Relaxed crystal structures

Y2Cu2O5 (Pbam), relaxed in r2SCAN+U:
{"group": "Pbam", "cell": {"a": 5.722, "b": 9.539, "c": 3.686}, "sites": [["Y", "4h", 0.3694, 0.3466, 0.5], ["Cu", "4g", 0.3188, 0.0878, 0], ["O", "4h", 0.2698, 0.1026, 0.5], ["O", "4g", 0.1109, 0.3068, 0], ["O", "2a", 0, 0, 0]]}

SrCuO2 (P42/mmc), relaxed in r2SCAN+U:
{"group": "P4_2/mmc", "cell": {"a": 3.717, "c": 7.89}, "sites": [["Sr", "2f", 0.5, 0.5, 0.25], ["Cu", "2a", 0, 0, 0], ["O", "2e", 0, 0, 0.25], ["O", "2c", 0, 0.5, 0]]}

BaSrCu2O4 (P42/nnm), relaxed in r2SCAN+U:
{"group": "P4_2/nnm", "origin": 1, "cell": {"a": 5.403, "c": 7.892}, "sites": [["Ba", "2a", 0, 0, 0], ["Sr", "2b", 0, 0, 0.5], ["Cu", "4d", 0, 0.5, 0.25], ["O", "4c", 0.5, 0, 0], ["O", "4e", 0.25, 0.25, 0.25]]}

LaAcCu2O6 (R32), relaxed in r2SCAN+U:
{"group": "R32", "cell": {"a": 5.533, "c": 13.371}, "sites": [["La", "3a", 0, 0, 0], ["Ac", "3b", 0, 0, 0.5], ["Cu", "6c", 0, 0, 0.2501], ["O", "9d", 0.5499, 0, 0], ["O", "9e", 0.4659, 0, 0.5]]}

SrLa2Cu3O7 (Pbam), relaxed in r2SCAN+U:
{"group": "Pbam", "cell": {"a": 5.397, "b": 15.672, "c": 3.924}, "sites": [["La", "4h", 0.0864, 0.1722, 0.5], ["Sr", "2d", 0, 0.5, 0.5], ["Cu", "2a", 0, 0, 0], ["Cu", "4g", 0.5693, 0.1563, 0], ["O", "2b", 0, 0, 0.5], ["O", "4g", 0.2748, 0.0805, 0], ["O", "4h", 0.5712, 0.1597, 0.5], ["O", "4g", 0.8658, 0.2209, 0]]}

BaCuO2 (I41/amd), relaxed in r2SCAN+U:
{"group": "I4_1/amd", "origin": 2, "cell": {"a": 3.99, "c": 33.235}, "sites": [["Ba", "8e", 0, 0.25, 0.5824], ["Cu", "8e", 0, 0.25, 0.0305], ["O", "8e", 0, 0.25, 0.088], ["O", "8e", 0, 0.25, 0.9735]]}
